Relaxed crystal structures

PtZnGa (Pnma), relaxed in r2SCAN:
{"group": "Pnma", "cell": {"a": 5.641, "b": 3.919, "c": 8.275}, "sites": [["Zn", "4c", 0.0605, 0.25, 0.6599], ["Ga", "4c", 0.1706, 0.25, 0.0374], ["Pt", "4c", 0.7582, 0.25, 0.1586]]}

PtZnGa (P42/mmc), relaxed in MS2:
{"group": "P4_2/mmc", "cell": {"a": 4.155, "c": 5.884}, "sites": [["Pt", "2c", 0, 0.5, 0], ["Zn", "2e", 0, 0, 0.25], ["Ga", "2f", 0.5, 0.5, 0.25]]}

PtZnGa (Pnma), relaxed in MS2:
{"group": "Pnma", "cell": {"a": 5.487, "b": 3.951, "c": 8.214}, "sites": [["Zn", "4c", 0.0677, 0.25, 0.663], ["Ga", "4c", 0.1738, 0.25, 0.0345], ["Pt", "4c", 0.7515, 0.25, 0.1591]]}

Sr2Pt3Ga5 (Ibam), relaxed in r2SCAN:
{"group": "Ibam", "cell": {"a": 10.411, "b": 12.66, "c": 5.965}, "sites": [["Sr", "8j", 0.2299, 0.3663, 0], ["Pt", "4a", 0, 0, 0.25], ["Pt", "8j", 0.1034, 0.6399, 0], ["Ga", "4b", 0.5, 0, 0.25], ["Ga", "8g", 0, 0.2176, 0.25], ["Ga", "8j", 0.1578, 0.1016, 0]]}

Na2Pt3Ga5 (Ibam), relaxed in r2SCAN:
{"group": "Ibam", "cell": {"a": 9.786, "b": 12.815, "c": 5.79}, "sites": [["Na", "8j", 0.2268, 0.3472, 0], ["Pt", "4a", 0, 0, 0.25], ["Pt", "8j", 0.0843, 0.6476, 0], ["Ga", "4b", 0.5, 0, 0.25], ["Ga", "8g", 0, 0.2037, 0.25], ["Ga", "8j", 0.1829, 0.0837, 0]]}

LaPt4Ga6 (P-6m2), relaxed in r2SCAN:
{"group": "P-6m2", "cell": {"a": 7.369, "c": 4.045}, "sites": [["La", "1a", 0, 0, 0], ["Pt", "1c", "1/3", "2/3", 0], ["Pt", "3k", 0.7975, 0.2025, 0.5], ["Ga", "3j", 0.5331, 0.4669, 0], ["Ga", "3k", 0.1985, 0.8015, 0.5]]}
